Relaxed structures from a DFT study of a regular In-O bond near the interface of amorphous HfO2 on amorphous InGaZn4O7

They can include metastable forms and reference structures, such as a clean host or a free molecule. Learned potentials proposed many of the starting structures, and made any amorphous part.

A reaction's end (FGa11HHf40In11O157Zn44), relaxed in r2SCAN:
265
Lattice="11 0 0 0 11 0 0 0 26.5684" pbc="T T T"
O 4.397 8.593 0.139
O 10.951 7.091 0.554
F 8.764 2.86 0.686
O 2.948 6.451 0.668
In 1.427 2.491 0.868
O 6.765 8.941 0.925
O 9.707 9.466 0.876
Zn 7.351 7.088 1.136
Zn 0.15 10.754 1.057
O 6.18 5.54 1.319
O 1.896 9.969 1.366
Zn 5.941 1.778 1.475
O 1.25 4.463 1.49
Zn 2.862 8.35 1.457
O 5.161 10.964 1.507
In 7.977 10.462 1.644
O 10.823 1.518 1.996
Zn 4.425 5.981 1.987
Zn 3.319 0.065 2.156
Zn 10.163 7.886 2.196
O 2.581 1.844 2.498
Ga 9.193 2.389 2.531
O 5.341 3.274 2.528
Zn 5.511 9.12 2.537
O 7.681 1.306 2.551
Zn 6.89 4.377 2.75
O 8.416 7.264 2.803
O 8.831 4.122 2.927
O 4.211 7.78 2.871
Zn 1.436 5.187 3.233
O 3.426 5.421 3.62
O 6.998 9.876 3.609
Zn 0.893 1.882 3.721
In 3.702 3.211 3.733
O 0.098 6.54 3.662
O 10.245 9.202 3.913
O 4.016 10.583 3.993
In 8.991 5.756 4.199
Zn 5.831 0.287 4.339
O 9.957 1.893 4.445
O 1.692 3.546 4.443
Zn 8.213 8.716 4.511
Ga 3.598 7.048 4.614
O 2.187 8.381 4.568
O 6.975 4.983 4.655
Zn 10.092 10.988 4.669
Ga 0.399 7.993 4.772
O 5.027 2.094 5.016
O 1.286 0.314 5.085
Ga 2.749 10.061 5.156
Zn 6.345 3.414 5.484
O 8.261 7.234 5.728
O 5.016 7.419 5.729
Zn 1.032 4.705 5.925
O 10.037 4.989 5.903
Zn 9.561 3.071 5.995
O 8.884 10.42 6.094
Zn 6.485 6.193 6.154
O 2.369 6.114 6.266
O 6.008 10.883 6.362
Ga 1.182 1.364 6.625
O 0.09 7.963 6.58
O 7.76 2.456 6.714
Zn 5.364 9.032 6.73
Zn 4.671 1.33 6.751
Ga 7.684 0.543 6.924
O 0.449 3.003 6.918
O 5.329 4.521 6.916
O 3.294 9.529 6.88
Zn 10.186 9.593 7.347
O 2.853 1.168 7.405
In 9.469 6.592 7.358
Zn 3.686 5.312 7.488
Zn 1.992 7.691 7.543
O 0.123 0.3 7.709
O 7.618 5.551 7.993
O 6.344 8.37 8.342
In 6.593 3.664 8.415
O 5.237 2.033 8.497
Ga 2.663 10.488 8.46
O 7.711 0.297 8.739
Zn 0.622 3.891 8.705
O 9.408 8.417 8.749
O 10.691 5.589 8.757
O 3.491 6.913 8.849
O 2.589 4.163 8.892
O 1.487 9.097 8.854
Zn 3.32 2.378 9.198
Ga 0.239 0.941 9.438
Zn 4.63 8.379 9.433
Zn 5.753 0.559 9.61
In 6.725 6.471 9.627
O 4.201 10.274 9.588
O 2.041 0.795 9.836
O 10.661 2.608 9.816
In 7.71 9.364 9.786
O 5.339 4.907 10.049
In 10.954 8.954 10.3
Zn 8.279 1.371 10.419
O 7.372 3.135 10.409
In 3.284 5.523 10.447
O 10.111 10.889 10.387
Ga 10.282 5.927 10.489
O 8.428 6.132 10.895
O 6.041 8.014 10.856
O 4.072 2.113 11.036
O 6.908 0 11.086
O 0.534 7.129 11.094
Zn 5.574 3.364 11.358
O 8.93 8.878 11.497
In 3.333 10.998 11.518
Zn 8.413 4.277 11.645
O 10.415 4.56 11.741
Zn 10.77 2.635 11.773
O 1.592 9.81 11.932
O 2.283 4.603 12.08
O 3.707 6.894 12.107
Zn 2.065 7.969 12.18
Zn 9.415 10.633 12.241
O 9.084 1.607 12.294
Zn 2.743 2.678 12.395
Zn 8.298 7.401 12.553
Ga 5.165 7.955 12.571
O 4.709 9.746 12.589
Zn 6.384 10.78 12.933
O 1.018 1.836 12.977
Zn 0.577 5.451 13.075
O 5.145 4.011 13.166
O 6.54 7.026 13.42
O 3.71 0.949 13.455
O 8.181 4.108 13.573
Zn 3.494 5.136 13.599
Zn 1.051 10.872 13.686
O 6.544 1.612 13.782
O 1.389 7.126 13.785
Ga 8.273 2.275 13.865
O 9.542 6.674 13.89
O 10.21 9.979 13.875
Zn 6.479 5.086 13.983
Zn 10.746 8.13 14.325
O 7.162 9.585 14.278
O 2.955 3.217 14.401
O 10.94 4.28 14.645
Zn 4.077 10.268 14.595
Hf 4.808 2.237 14.67
O 4.515 8.214 14.729
O 2.183 9.73 14.888
Hf 1.14 2.698 14.987
O 9.317 1.529 15.185
Hf 9.282 5.261 15.344
O 3.119 5.762 15.424
Hf 2.579 7.718 15.425
Hf 8.739 10.33 15.363
Hf 6.501 7.842 15.527
O 0.983 0.862 15.606
O 7.263 5.893 15.617
O 4.763 0.69 16.019
O 5.122 3.769 16.03
O 8.462 8.35 16.114
O 8.207 3.76 16.245
O 0.641 7.951 16.161
O 7.527 0.466 16.533
O 10.24 10.006 16.622
O 1.842 3.312 16.819
Hf 1.304 10.277 16.864
O 5.375 6.559 17.021
O 5.869 9.096 17.011
Hf 3.401 4.628 17.097
O 9.816 6.026 17.133
Hf 8.733 2.057 17.228
O 2.893 8.769 17.2
Hf 6.604 4.707 17.377
Hf 10.083 8.037 17.454
Hf 5.845 0.06 17.66
O 1.949 0.686 18.089
O 10.259 3.506 18.073
Hf 4.458 7.912 18.197
O 10.161 1.026 18.302
O 7.249 2.855 18.338
O 2.969 6.204 18.3
Hf 0.917 2.295 18.523
O 4.886 4.246 18.494
O 0.308 9.391 18.655
O 7.686 5.806 18.756
O 8.744 8.652 18.92
O 7.509 0.276 18.995
O 4.737 9.864 18.974
O 5.094 1.473 19.214
O 2.317 3.773 19.247
Hf 9.569 5.09 19.19
O 0.304 6.838 19.345
Hf 9.373 10.587 19.565
O 5.637 7.396 19.825
Hf 4.19 3.207 20.085
Hf 1.861 5.656 20.081
Hf 7.211 1.961 20.315
Hf 7.663 7.648 20.283
O 8.646 3.623 20.392
Hf 1.062 8.736 20.368
O 0.639 1.974 20.53
O 2.778 7.567 20.575
O 2.398 10.275 20.561
Hf 4.36 10.946 20.564
O 10.954 4.646 20.743
O 8.991 1.097 20.847
O 9.005 6.386 20.929
O 5.902 3.391 21.106
O 10.884 10.321 21.071
O 3.334 1.638 21.195
O 3.613 5.026 21.159
O 8.349 9.491 21.297
O 6.177 0.478 21.423
Hf 10.013 2.712 21.572
Hf 4.687 7.36 21.654
Hf 1.588 0.669 21.837
O 4.719 9.415 21.901
O 6.717 7.93 22.15
O 10.947 7.982 22.083
O 1.425 5.953 22.297
Hf 10.253 5.867 22.45
O 7.86 2.496 22.671
O 5.705 5.852 22.657
Hf 6.626 9.983 22.691
Hf 6.579 4.064 22.948
Hf 9.879 9.856 22.866
O 10.862 1.17 22.952
O 1.837 3.338 23.003
O 1.674 9.72 23.031
Hf 3.078 4.764 23.14
O 10.319 3.904 23.217
O 8.289 5.491 23.41
O 3.555 7.221 23.354
Hf 1.527 7.708 23.482
O 4.673 3.47 23.643
O 8.281 10.901 23.554
O 2.34 1.019 23.8
O 8.807 8.29 23.814
Hf 7.103 7.057 24.116
O 5.756 0.587 24.21
Hf 0.66 2.488 24.436
O 10.949 6.696 24.479
O 6.06 8.872 24.497
Hf 7.608 1.467 24.642
O 10.799 9.639 24.737
Hf 4.068 1.9 24.873
O 7.244 3.575 24.932
Zn 9.158 4.186 24.905
O 2.462 5.651 24.88
Hf 1.859 10.422 25.039
O 9.579 1.981 25.105
O 5.599 6.086 25.262
O 2.162 8.391 25.291
Hf 3.908 7.133 25.493
O 3.701 0.012 25.725
O 2.455 2.896 25.654
O 0.009 4.049 25.723
Hf 9.842 8.083 25.661
O 8.192 6.955 25.918
O 0.822 0.885 26.04
H 9.51 2.158 26.079
Hf 5.574 10.147 26.092
O 7.33 0.337 26.323
O 5.249 2.533 26.334
Zn 6.007 4.37 26.294
Hf 1.093 5.616 26.418

A reaction's end (FGa11HHf40In11O157Zn44), relaxed in r2SCAN:
265
Lattice="11 0 0 0 11 0 0 0 26.5684" pbc="T T T"
O 2.944 6.462 0.598
O 10.956 7.104 0.582
In 1.639 2.527 0.826
F 7.359 2.871 0.914
O 9.643 9.489 0.937
O 6.59 8.925 1.03
Zn 0.05 10.839 1.086
Zn 7.303 7.105 1.169
O 1.859 10.015 1.219
O 5.474 0.195 1.415
Zn 5.57 2.091 1.373
O 1.304 4.475 1.413
O 6.159 5.545 1.389
Zn 2.773 8.35 1.391
In 7.82 10.435 1.759
Zn 3.443 0.052 1.918
O 0.047 1.617 2.028
Zn 4.38 5.962 1.958
Zn 10.134 7.928 2.208
O 2.809 1.846 2.416
Zn 7.099 4.283 2.584
O 9.077 4.102 2.742
Zn 5.449 8.976 2.75
O 8.408 7.228 2.817
O 4.065 7.733 2.808
Ga 9.533 2.379 2.863
O 5.536 3.206 2.901
O 8.479 0.891 3.001
Zn 1.423 5.149 3.183
O 3.416 5.384 3.594
Zn 1.138 1.731 3.721
O 0.127 6.537 3.657
O 6.908 9.81 3.706
In 3.744 3.227 3.825
O 4.077 10.434 3.781
O 10.213 9.197 3.917
In 9.086 5.696 4.166
Zn 9.664 0.058 4.448
Zn 5.755 0.247 4.426
O 1.728 3.516 4.402
Zn 8.205 8.639 4.517
O 10.232 1.952 4.634
O 7.17 4.832 4.606
Ga 3.542 6.978 4.634
O 2.188 8.363 4.587
Ga 0.39 8.02 4.76
O 1.54 0.345 5.07
O 4.963 1.989 5.123
Ga 2.858 10.023 5.086
Zn 6.362 3.309 5.356
O 5.077 7.385 5.59
O 8.275 7.159 5.716
Zn 1.09 4.664 5.905
O 10.108 4.974 5.906
Zn 6.521 6.097 6.019
Zn 9.625 3.074 6.148
O 8.848 10.39 6.079
O 2.439 6.091 6.233
O 6.006 10.826 6.41
Ga 1.201 1.337 6.594
O 0.107 7.939 6.571
O 7.792 2.412 6.708
Zn 5.399 8.937 6.716
O 5.378 4.507 6.828
O 3.387 9.538 6.834
Ga 7.679 0.505 6.949
Zn 4.672 1.249 6.857
O 0.55 3.007 6.961
Zn 10.198 9.591 7.29
In 9.494 6.567 7.35
O 2.848 1.159 7.475
Zn 3.75 5.284 7.493
Zn 2.001 7.659 7.526
O 0.111 0.303 7.674
O 7.68 5.486 7.998
O 6.374 8.316 8.326
In 6.633 3.635 8.359
Ga 2.701 10.469 8.448
O 5.266 2.031 8.538
Zn 0.68 3.89 8.732
O 10.738 5.585 8.749
O 9.429 8.417 8.722
O 7.716 0.272 8.758
O 3.517 6.901 8.817
O 1.517 9.088 8.81
O 2.645 4.162 8.894
Zn 3.316 2.354 9.217
Ga 0.257 0.927 9.413
Zn 4.66 8.364 9.419
In 6.759 6.444 9.591
O 4.224 10.255 9.59
Zn 5.765 0.557 9.664
O 10.696 2.597 9.81
In 7.731 9.342 9.784
O 2.044 0.757 9.864
O 5.361 4.898 10.02
In 10.976 8.951 10.266
Zn 8.297 1.35 10.429
O 7.39 3.113 10.393
In 3.318 5.524 10.445
O 10.126 10.884 10.376
Ga 10.309 5.918 10.478
O 6.075 7.994 10.833
O 8.454 6.119 10.877
O 4.088 2.09 11.045
O 0.561 7.128 11.06
O 6.935 10.978 11.111
Zn 5.59 3.357 11.333
O 8.962 8.864 11.485
In 3.331 10.976 11.528
Zn 8.436 4.256 11.614
O 10.438 4.543 11.725
Zn 10.787 2.612 11.765
O 1.591 9.788 11.927
O 2.305 4.596 12.072
O 3.727 6.899 12.087
Zn 2.071 7.95 12.165
Zn 9.44 10.611 12.245
O 9.104 1.587 12.3
Zn 2.755 2.665 12.388
Zn 8.317 7.387 12.526
Ga 5.191 7.951 12.539
O 4.728 9.735 12.578
O 1.034 1.806 12.971
Zn 6.395 10.774 12.954
Zn 0.595 5.425 13.067
O 5.154 4.003 13.153
O 6.562 7.041 13.405
O 3.729 0.925 13.472
O 8.185 4.093 13.543
Zn 3.497 5.104 13.616
Zn 1.051 10.851 13.684
O 6.55 1.606 13.798
O 1.4 7.103 13.768
Ga 8.28 2.259 13.861
Zn 6.485 5.095 13.939
O 9.555 6.656 13.859
O 10.214 9.96 13.896
Zn 10.752 8.104 14.328
O 7.171 9.597 14.315
O 2.959 3.199 14.38
O 10.941 4.247 14.623
Zn 4.09 10.256 14.601
Hf 4.813 2.229 14.681
O 4.533 8.216 14.737
O 2.188 9.721 14.875
Hf 1.145 2.673 14.98
O 9.312 1.513 15.192
Hf 9.266 5.232 15.288
O 3.113 5.747 15.439
Hf 2.596 7.705 15.397
Hf 8.765 10.301 15.409
Hf 6.524 7.847 15.528
O 0.976 0.847 15.626
O 7.248 5.883 15.585
O 4.782 0.69 16.038
O 5.097 3.766 16.046
O 0.66 7.919 16.147
O 8.482 8.322 16.119
O 8.174 3.744 16.21
O 7.564 0.431 16.605
O 10.267 9.962 16.674
O 1.858 3.28 16.8
Hf 1.323 10.238 16.861
O 5.386 6.563 17.019
O 5.893 9.094 17.044
Hf 3.378 4.634 17.132
O 9.78 5.984 17.065
Hf 8.742 2.073 17.219
O 2.92 8.758 17.165
Hf 6.592 4.71 17.351
Hf 10.138 7.965 17.485
Hf 5.844 0.061 17.689
O 10.26 3.481 18.034
O 1.954 0.639 18.111
Hf 4.477 7.929 18.181
O 10.141 1.002 18.312
O 7.252 2.859 18.334
O 2.966 6.232 18.346
Hf 0.915 2.254 18.499
O 4.886 4.276 18.498
O 7.687 5.841 18.739
O 0.434 9.277 18.66
O 8.777 8.642 18.917
O 4.692 9.889 18.997
O 7.449 0.263 19.085
Hf 9.593 5.091 19.14
O 5.096 1.492 19.241
O 2.304 3.795 19.184
O 0.177 6.671 19.188
Hf 9.323 10.6 19.594
O 5.583 7.379 19.84
Hf 4.16 3.233 20.077
Hf 1.794 5.657 20.066
Hf 7.645 7.59 20.212
Hf 7.205 2.009 20.339
O 8.663 3.623 20.375
Hf 1.1 8.868 20.449
O 0.643 1.957 20.496
Hf 4.381 0.001 20.604
O 10.95 4.628 20.722
O 2.685 7.538 20.694
O 2.427 10.338 20.755
O 8.975 1.138 20.871
O 8.967 6.352 20.927
O 5.883 3.473 21.073
O 10.851 10.374 21.062
O 3.347 1.703 21.21
O 3.457 4.891 21.253
O 8.349 9.484 21.266
O 6.159 0.554 21.536
Hf 10.062 2.756 21.527
Hf 4.656 7.39 21.693
O 4.816 9.421 21.849
Hf 1.597 0.807 21.969
O 10.952 7.955 22.026
O 6.754 7.86 22.12
O 1.345 5.871 22.339
Hf 10.162 5.901 22.48
Hf 6.762 9.911 22.566
O 7.757 2.566 22.658
O 1.533 3.004 22.843
O 5.583 5.914 22.752
Hf 6.395 4.124 22.949
Hf 9.983 9.913 22.934
O 10.781 1.122 23.02
Hf 2.737 4.476 23.136
O 1.348 9.749 23.127
O 10.194 3.949 23.194
O 3.561 7.552 23.404
O 8.208 5.543 23.468
Hf 1.519 7.679 23.458
O 8.275 10.941 23.508
O 4.499 3.445 23.579
O 2.543 0.83 23.837
O 8.844 8.334 23.815
Hf 7.104 7.143 24.161
O 6.167 9.044 24.448
Hf 7.684 1.614 24.487
O 10.907 6.751 24.46
Hf 0.306 2.523 24.56
O 5.724 0.863 24.675
O 2.404 5.731 24.74
O 6.997 3.624 24.892
Zn 8.975 4.253 24.939
O 10.644 9.83 24.932
Hf 3.989 1.953 24.957
O 9.392 2.187 25.193
Hf 1.796 10.433 25.167
O 5.614 6.247 25.339
O 1.975 8.381 25.326
O 2.19 3.072 25.401
Hf 3.861 7.159 25.438
O 10.806 4.238 25.709
Hf 9.87 8.118 25.697
H 8.425 10.585 25.895
O 3.604 0.179 26.026
O 8.174 7.078 25.969
O 0.766 0.987 26.054
Hf 5.539 10.198 26.113
O 7.662 0.088 26.214
Zn 5.937 4.461 26.322
Hf 1.06 5.648 26.361
O 4.62 3.006 26.528
O 4.279 8.716 26.557

A reaction's end (FGa11HHf40In11O157Zn44), relaxed in HSE06:
265
Lattice="11 0 0 0 11 0 0 0 26.5684" pbc="T T T"
O 4.402 8.597 0.122
O 10.95 7.089 0.541
F 8.829 2.894 0.676
O 2.947 6.46 0.651
In 1.444 2.488 0.865
O 6.77 8.942 0.913
O 9.712 9.468 0.874
Zn 7.353 7.082 1.122
Zn 0.163 10.758 1.055
O 6.172 5.538 1.317
Zn 2.866 8.357 1.432
O 1.895 9.97 1.41
Zn 5.945 1.774 1.463
O 1.258 4.459 1.467
O 5.155 10.963 1.492
In 7.978 10.461 1.612
O 10.852 1.528 1.994
Zn 4.42 6.001 1.979
Zn 3.32 0.076 2.172
Zn 10.17 7.876 2.195
O 7.722 1.298 2.498
O 2.595 1.862 2.491
Ga 9.217 2.39 2.517
O 5.354 3.254 2.542
Zn 5.516 9.135 2.515
Zn 6.887 4.38 2.752
O 8.425 7.243 2.799
O 8.827 4.109 2.938
O 4.211 7.797 2.862
Zn 1.446 5.182 3.213
O 3.435 5.431 3.618
O 7.005 9.882 3.595
Zn 0.907 1.886 3.726
In 3.713 3.215 3.728
O 0.103 6.532 3.667
O 10.246 9.19 3.923
O 4.006 10.581 4.008
In 8.995 5.736 4.2
Zn 5.815 0.257 4.371
O 9.967 1.889 4.432
O 1.71 3.554 4.431
Zn 8.213 8.67 4.449
Ga 3.613 7.065 4.595
O 2.187 8.371 4.595
O 6.98 4.973 4.657
Zn 10.079 10.985 4.671
Ga 0.397 7.979 4.779
O 5.012 2.107 5.028
O 1.294 0.318 5.097
Ga 2.742 10.056 5.169
Zn 6.343 3.414 5.507
O 8.267 7.219 5.718
O 5.018 7.427 5.719
Zn 1.033 4.692 5.922
O 10.034 4.981 5.9
Zn 9.566 3.058 5.989
Zn 6.481 6.192 6.139
O 8.892 10.457 6.113
O 2.359 6.096 6.294
O 6.01 10.89 6.377
Ga 1.188 1.351 6.644
O 0.075 7.953 6.581
O 7.761 2.458 6.728
Zn 4.667 1.341 6.762
Zn 5.355 9.029 6.753
Ga 7.68 0.553 6.941
O 0.455 2.989 6.919
O 5.341 4.533 6.938
O 3.296 9.537 6.889
Zn 10.168 9.587 7.34
O 2.855 1.16 7.421
In 9.463 6.579 7.351
Zn 3.682 5.307 7.509
Zn 1.985 7.67 7.555
O 0.151 0.276 7.727
O 7.623 5.552 8.018
In 6.592 3.674 8.428
O 6.336 8.369 8.366
O 5.247 2.043 8.506
Ga 2.661 10.477 8.474
O 7.706 0.287 8.75
Zn 0.62 3.888 8.71
O 9.392 8.412 8.744
O 10.675 5.585 8.759
O 2.59 4.157 8.921
O 3.493 6.901 8.874
O 1.494 9.08 8.869
Zn 3.322 2.368 9.21
Ga 0.254 0.925 9.451
Zn 4.627 8.37 9.465
Zn 5.746 0.548 9.605
In 6.729 6.469 9.638
O 4.196 10.268 9.603
O 2.051 0.781 9.846
O 10.682 2.589 9.821
In 7.701 9.361 9.79
O 5.347 4.912 10.062
In 10.931 8.939 10.266
Zn 8.26 1.369 10.431
O 7.369 3.137 10.411
O 10.132 10.87 10.393
In 3.301 5.516 10.462
Ga 10.272 5.928 10.488
O 8.424 6.125 10.901
O 6.049 7.999 10.867
O 4.071 2.101 11.048
O 0.5 7.146 11.095
O 6.905 10.993 11.086
Zn 5.567 3.357 11.364
O 8.916 8.873 11.483
In 3.337 10.992 11.532
Zn 8.421 4.274 11.647
O 10.42 4.56 11.732
Zn 10.766 2.631 11.775
O 1.611 9.827 11.956
O 2.298 4.612 12.091
O 3.699 6.918 12.085
Zn 2.046 7.973 12.174
Zn 9.425 10.617 12.234
O 9.082 1.601 12.295
Zn 2.749 2.682 12.406
Zn 8.294 7.4 12.555
Ga 5.159 7.954 12.572
O 4.71 9.744 12.597
Zn 6.375 10.784 12.934
O 1.022 1.849 12.983
Zn 0.566 5.452 13.083
O 5.147 4.013 13.177
O 6.53 7.032 13.429
O 3.724 0.949 13.461
O 8.182 4.103 13.575
Zn 3.491 5.122 13.621
Zn 1.051 10.868 13.693
O 6.544 1.614 13.785
O 1.387 7.131 13.787
Ga 8.269 2.272 13.861
O 9.538 6.67 13.898
O 10.2 9.979 13.879
Zn 6.489 5.088 13.986
Zn 10.741 8.128 14.333
O 7.165 9.592 14.284
O 2.958 3.207 14.416
Zn 4.071 10.268 14.608
Hf 4.811 2.237 14.676
O 10.934 4.277 14.652
O 4.507 8.211 14.739
O 2.181 9.734 14.911
Hf 1.137 2.696 14.987
O 9.298 1.532 15.189
Hf 9.279 5.263 15.356
O 3.107 5.764 15.439
Hf 2.571 7.72 15.429
Hf 8.736 10.335 15.37
Hf 6.5 7.848 15.526
O 0.97 0.865 15.605
O 7.267 5.899 15.622
O 4.771 0.696 16.024
O 5.117 3.775 16.037
O 8.464 8.355 16.114
O 0.636 7.957 16.165
O 8.2 3.769 16.254
O 7.529 0.467 16.545
O 10.237 10.007 16.623
O 1.831 3.313 16.817
Hf 1.297 10.277 16.866
O 5.384 6.564 17.022
O 5.866 9.1 17.008
Hf 3.393 4.622 17.105
O 9.816 6.032 17.145
Hf 8.728 2.064 17.231
O 2.889 8.761 17.206
Hf 6.595 4.712 17.378
Hf 10.076 8.046 17.454
Hf 5.848 0.063 17.663
O 1.94 0.691 18.082
O 10.252 3.502 18.067
Hf 4.466 7.918 18.189
O 10.153 1.03 18.302
O 7.247 2.858 18.341
O 2.976 6.204 18.303
Hf 0.912 2.297 18.515
O 4.882 4.242 18.493
O 0.298 9.398 18.654
O 7.68 5.809 18.763
O 8.741 8.655 18.921
O 7.507 0.281 19
O 4.742 9.866 18.97
O 5.094 1.47 19.216
O 2.322 3.775 19.228
Hf 9.551 5.077 19.193
O 0.332 6.864 19.365
Hf 9.371 10.59 19.564
O 5.638 7.406 19.825
Hf 4.186 3.206 20.082
Hf 1.871 5.664 20.072
Hf 7.207 1.958 20.319
Hf 7.664 7.644 20.276
O 8.646 3.618 20.39
Hf 1.062 8.733 20.361
O 0.641 1.976 20.523
O 2.781 7.566 20.583
O 2.401 10.273 20.558
Hf 4.36 10.946 20.559
O 10.953 4.649 20.726
O 8.99 1.098 20.845
O 9.014 6.385 20.916
O 5.898 3.39 21.102
O 10.883 10.318 21.066
O 3.33 1.633 21.183
O 3.603 5.011 21.154
O 8.351 9.488 21.294
O 6.172 0.475 21.419
Hf 10.018 2.705 21.563
Hf 4.689 7.371 21.651
Hf 1.586 0.666 21.826
O 4.725 9.417 21.898
O 6.72 7.93 22.142
O 10.95 7.984 22.08
O 1.422 5.956 22.292
Hf 10.261 5.864 22.432
O 7.843 2.491 22.661
O 5.701 5.857 22.651
Hf 6.628 9.982 22.685
O 10.869 1.181 22.942
Hf 6.573 4.069 22.939
Hf 9.877 9.845 22.856
O 1.837 3.349 23.012
O 1.669 9.725 23.019
Hf 3.077 4.772 23.134
O 10.313 3.908 23.195
O 3.55 7.216 23.345
O 8.284 5.495 23.396
Hf 1.524 7.71 23.475
O 8.283 10.897 23.545
O 4.668 3.481 23.639
O 2.342 1.024 23.784
O 8.807 8.294 23.812
Hf 7.107 7.061 24.109
O 5.757 0.593 24.205
Hf 0.663 2.493 24.432
O 10.952 6.703 24.47
O 6.064 8.877 24.483
Hf 7.613 1.467 24.62
O 10.806 9.63 24.724
Hf 4.067 1.903 24.865
O 7.239 3.574 24.915
Zn 9.157 4.191 24.881
O 2.464 5.661 24.873
Hf 1.859 10.431 25.012
O 9.576 1.995 25.098
O 5.6 6.098 25.253
O 2.172 8.403 25.273
Hf 3.906 7.139 25.479
O 3.7 0.014 25.703
O 2.452 2.889 25.652
O 0.015 4.061 25.695
Hf 9.846 8.084 25.653
O 8.199 6.956 25.907
O 0.829 0.884 26.029
H 9.501 2.192 26.067
Hf 5.573 10.153 26.08
O 7.324 0.338 26.303
O 5.238 2.54 26.327
Zn 5.997 4.375 26.278
Hf 1.093 5.615 26.403
